Relaxed surfaces of FeB (Pccn)

Miller indices refer to the conventional cell with roughly a = 6.5 Å, b = 6.5 Å, c = 16.3 Å. A slab's termination, or an adsorbate's site, needn't be the most stable one. Unless it was free, the lattice is the bulk crystal's, which may come from another functional.

A (001) slab with H added as an adsorbate (40 B, 40 Fe and 1 H atoms, net moment 76.9 μB), relaxed in r2SCAN with the first 40 atoms held:
81
Lattice="6.4618 0 0 0 6.4957 0 0 0 28.3281" pbc="T T F"
Fe 6.14 0.972 6.066
Fe 3.552 2.276 6.066
Fe 0.973 3.575 6.071
Fe 4.846 4.872 6.07
Fe 2.258 6.168 6.071
B 4.199 0.327 6.418
B 1.615 1.624 6.43
B 5.494 2.921 6.418
B 2.908 4.222 6.417
B 0.323 5.522 6.417
B 0.967 0.325 7.518
B 4.846 1.624 7.509
B 2.263 2.923 7.518
B 6.139 4.22 7.511
B 3.553 5.523 7.511
Fe 2.909 0.974 8.192
Fe 0.322 2.274 8.192
Fe 4.199 3.575 8.181
Fe 1.615 4.872 8.186
Fe 5.494 6.169 8.181
Fe 0.975 0.341 9.734
Fe 4.846 1.624 9.716
Fe 2.256 2.907 9.734
Fe 6.145 4.212 9.705
Fe 3.547 5.531 9.705
B 4.188 3.569 10.345
B 5.504 6.175 10.345
B 2.896 0.983 10.413
B 0.335 2.265 10.413
B 1.615 4.872 10.374
B 6.154 0.971 11.405
B 3.539 2.277 11.405
B 0.998 3.551 11.401
B 4.846 4.872 11.382
B 2.232 6.192 11.401
Fe 4.242 0.286 11.907
Fe 5.451 2.962 11.907
Fe 2.945 4.304 11.884
Fe 0.286 5.44 11.884
Fe 1.615 1.624 12.083
Fe 4.843 4.871 13.743
Fe 3.515 1.056 13.945
Fe 6.172 2.19 13.946
Fe 2.219 3.533 13.921
Fe 1.009 6.208 13.922
B 5.459 0.301 14.424
B 1.613 1.623 14.443
B 4.227 2.945 14.429
B 0.305 4.217 14.423
B 2.922 5.522 14.422
B 3.563 4.23 15.416
B 6.124 5.511 15.412
B 2.272 0.319 15.481
B 4.844 1.623 15.454
B 0.956 2.926 15.484
Fe 0.315 0.963 16.123
Fe 2.911 2.281 16.129
Fe 5.484 3.587 16.096
Fe 1.614 4.869 16.115
Fe 4.204 6.155 16.095
Fe 2.262 0.321 17.648
Fe 4.84 1.627 17.644
Fe 0.963 2.915 17.647
Fe 3.55 4.22 17.641
Fe 6.142 5.521 17.627
B 0.318 0.968 18.317
B 2.911 2.28 18.345
B 5.487 3.564 18.315
B 1.622 4.87 18.342
B 4.192 6.173 18.315
B 4.864 4.884 19.342
B 3.554 0.973 19.393
B 6.134 2.27 19.405
B 2.259 3.573 19.405
B 0.963 6.164 19.394
Fe 5.492 0.326 19.772
Fe 1.604 1.607 19.778
Fe 4.218 2.926 19.821
Fe 0.307 4.22 19.776
Fe 2.92 5.535 19.823
H 2.963 3.925 20.589

A (001) slab with H added as an adsorbate (40 B, 40 Fe and 1 H atoms, net moment 76.8 μB), relaxed in r2SCAN with the first 40 atoms held:
81
Lattice="6.4618 0 0 0 6.4957 0 0 0 28.3281" pbc="T T F"
Fe 6.14 0.972 6.066
Fe 3.552 2.276 6.066
Fe 0.973 3.575 6.071
Fe 4.846 4.872 6.07
Fe 2.258 6.168 6.071
B 4.199 0.327 6.418
B 1.615 1.624 6.43
B 5.494 2.921 6.418
B 2.908 4.222 6.417
B 0.323 5.522 6.417
B 0.967 0.325 7.518
B 4.846 1.624 7.509
B 2.263 2.923 7.518
B 6.139 4.22 7.511
B 3.553 5.523 7.511
Fe 2.909 0.974 8.192
Fe 0.322 2.274 8.192
Fe 4.199 3.575 8.181
Fe 1.615 4.872 8.186
Fe 5.494 6.169 8.181
Fe 0.975 0.341 9.734
Fe 4.846 1.624 9.716
Fe 2.256 2.907 9.734
Fe 6.145 4.212 9.705
Fe 3.547 5.531 9.705
B 4.188 3.569 10.345
B 5.504 6.175 10.345
B 2.896 0.983 10.413
B 0.335 2.265 10.413
B 1.615 4.872 10.374
B 6.154 0.971 11.405
B 3.539 2.277 11.405
B 0.998 3.551 11.401
B 4.846 4.872 11.382
B 2.232 6.192 11.401
Fe 4.242 0.286 11.907
Fe 5.451 2.962 11.907
Fe 2.945 4.304 11.884
Fe 0.286 5.44 11.884
Fe 1.615 1.624 12.083
Fe 4.848 4.871 13.743
Fe 3.519 1.057 13.946
Fe 6.176 2.191 13.945
Fe 2.221 3.534 13.922
Fe 1.011 6.209 13.921
B 5.463 0.302 14.427
B 1.616 1.624 14.443
B 4.232 2.945 14.427
B 0.307 4.218 14.422
B 2.925 5.525 14.422
B 3.567 4.232 15.413
B 6.127 5.511 15.412
B 2.274 0.32 15.482
B 4.847 1.623 15.456
B 0.958 2.927 15.484
Fe 0.318 0.967 16.126
Fe 2.915 2.283 16.126
Fe 5.486 3.587 16.098
Fe 1.615 4.872 16.113
Fe 4.208 6.154 16.096
Fe 2.269 0.331 17.641
Fe 4.85 1.617 17.65
Fe 3.548 4.217 17.629
Fe 6.139 5.521 17.633
Fe 0.965 2.925 17.655
B 0.314 0.973 18.336
B 2.909 2.275 18.327
B 5.503 3.569 18.326
B 1.609 4.863 18.331
B 4.206 6.179 18.322
B 4.822 4.859 19.327
B 0.994 6.18 19.339
B 3.565 0.971 19.407
B 6.139 2.273 19.401
B 2.253 3.577 19.404
Fe 5.506 0.297 19.838
Fe 1.622 1.624 19.78
Fe 4.198 2.921 19.779
Fe 0.304 4.248 19.841
Fe 2.911 5.522 19.775
H 6.141 5.523 20.785

A (001) slab with H added as an adsorbate (40 B, 40 Fe and 1 H atoms, net moment 74.6 μB), relaxed in r2SCAN with the first 40 atoms held:
81
Lattice="6.4618 0 0 0 6.4957 0 0 0 28.3281" pbc="T T F"
Fe 6.14 0.972 6.066
Fe 3.552 2.276 6.066
Fe 0.973 3.575 6.071
Fe 4.846 4.872 6.07
Fe 2.258 6.168 6.071
B 4.199 0.327 6.418
B 1.615 1.624 6.43
B 5.494 2.921 6.418
B 2.908 4.222 6.417
B 0.323 5.522 6.417
B 0.967 0.325 7.518
B 4.846 1.624 7.509
B 2.263 2.923 7.518
B 6.139 4.22 7.511
B 3.553 5.523 7.511
Fe 2.909 0.974 8.192
Fe 0.322 2.274 8.192
Fe 4.199 3.575 8.181
Fe 1.615 4.872 8.186
Fe 5.494 6.169 8.181
Fe 0.975 0.341 9.734
Fe 4.846 1.624 9.716
Fe 2.256 2.907 9.734
Fe 6.145 4.212 9.705
Fe 3.547 5.531 9.705
B 4.188 3.569 10.345
B 5.504 6.175 10.345
B 2.896 0.983 10.413
B 0.335 2.265 10.413
B 1.615 4.872 10.374
B 6.154 0.971 11.405
B 3.539 2.277 11.405
B 0.998 3.551 11.401
B 4.846 4.872 11.382
B 2.232 6.192 11.401
Fe 4.242 0.286 11.907
Fe 5.451 2.962 11.907
Fe 2.945 4.304 11.884
Fe 0.286 5.44 11.884
Fe 1.615 1.624 12.083
Fe 4.845 4.875 13.743
Fe 3.513 1.062 13.941
Fe 6.171 2.193 13.945
Fe 2.213 3.538 13.921
Fe 1.005 6.212 13.922
B 5.455 0.306 14.424
B 1.612 1.626 14.441
B 4.225 2.949 14.429
B 0.302 4.222 14.425
B 2.922 5.53 14.423
B 3.56 4.235 15.413
B 6.121 5.517 15.415
B 2.271 0.324 15.482
B 4.841 1.627 15.456
B 0.951 2.928 15.485
Fe 0.312 0.966 16.126
Fe 2.907 2.286 16.125
Fe 5.48 3.592 16.095
Fe 1.611 4.876 16.112
Fe 4.204 6.157 16.098
Fe 4.842 1.627 17.646
Fe 3.547 4.224 17.642
Fe 6.137 5.519 17.64
Fe 2.256 0.33 17.651
Fe 0.961 2.927 17.651
B 0.316 0.976 18.324
B 2.903 2.266 18.325
B 5.486 3.576 18.315
B 1.612 4.873 18.323
B 4.194 6.187 18.316
B 3.551 0.978 19.398
B 6.135 2.277 19.363
B 2.254 3.57 19.365
B 4.842 4.882 19.354
B 0.961 6.17 19.365
Fe 5.491 0.323 19.817
Fe 1.605 1.629 19.817
Fe 4.199 2.931 19.813
Fe 0.315 4.225 19.821
Fe 2.902 5.522 19.811
H 0.298 4.254 21.347

A (001) slab (40 B and 40 Fe atoms, net moment 76.4 μB), relaxed in r2SCAN with the first 40 atoms held:
80
Lattice="6.4618 0 0 0 6.4957 0 0 0 28.3281" pbc="T T F"
Fe 6.14 0.972 6.066
Fe 3.552 2.276 6.066
Fe 0.973 3.575 6.071
Fe 4.846 4.872 6.07
Fe 2.258 6.168 6.071
B 4.199 0.327 6.418
B 1.615 1.624 6.43
B 5.494 2.921 6.418
B 2.908 4.222 6.417
B 0.323 5.522 6.417
B 0.967 0.325 7.518
B 4.846 1.624 7.509
B 2.263 2.923 7.518
B 6.139 4.22 7.511
B 3.553 5.523 7.511
Fe 2.909 0.974 8.192
Fe 0.322 2.274 8.192
Fe 4.199 3.575 8.181
Fe 1.615 4.872 8.186
Fe 5.494 6.169 8.181
Fe 0.975 0.341 9.734
Fe 4.846 1.624 9.716
Fe 2.256 2.907 9.734
Fe 6.145 4.212 9.705
Fe 3.547 5.531 9.705
B 4.188 3.569 10.345
B 5.504 6.175 10.345
B 2.896 0.983 10.413
B 0.335 2.265 10.413
B 1.615 4.872 10.374
B 6.154 0.971 11.405
B 3.539 2.277 11.405
B 0.998 3.551 11.401
B 4.846 4.872 11.382
B 2.232 6.192 11.401
Fe 4.242 0.286 11.907
Fe 5.451 2.962 11.907
Fe 2.945 4.304 11.884
Fe 0.286 5.44 11.884
Fe 1.615 1.624 12.083
Fe 4.84 4.87 13.747
Fe 3.511 1.053 13.946
Fe 6.168 2.19 13.946
Fe 2.214 3.533 13.921
Fe 1.003 6.209 13.924
B 5.456 0.301 14.427
B 1.609 1.623 14.445
B 4.223 2.943 14.427
B 0.301 4.217 14.424
B 2.916 5.523 14.424
B 3.559 4.229 15.416
B 6.12 5.511 15.417
B 2.266 0.32 15.485
B 4.839 1.622 15.456
B 0.951 2.925 15.484
Fe 0.309 0.963 16.125
Fe 2.908 2.282 16.125
Fe 5.48 3.586 16.097
Fe 1.609 4.87 16.114
Fe 4.199 6.154 16.097
Fe 4.839 1.622 17.645
Fe 3.545 4.22 17.64
Fe 6.133 5.52 17.639
Fe 2.256 0.326 17.651
Fe 0.961 2.919 17.651
B 0.315 0.971 18.322
B 2.901 2.274 18.323
B 5.486 3.57 18.315
B 1.608 4.87 18.324
B 4.192 6.169 18.315
B 3.546 0.973 19.414
B 6.132 2.272 19.416
B 2.256 3.574 19.413
B 4.839 4.87 19.403
B 0.961 6.167 19.414
Fe 5.482 0.326 19.763
Fe 1.608 1.622 19.763
Fe 4.197 2.918 19.764
Fe 0.314 4.218 19.768
Fe 2.903 5.523 19.768
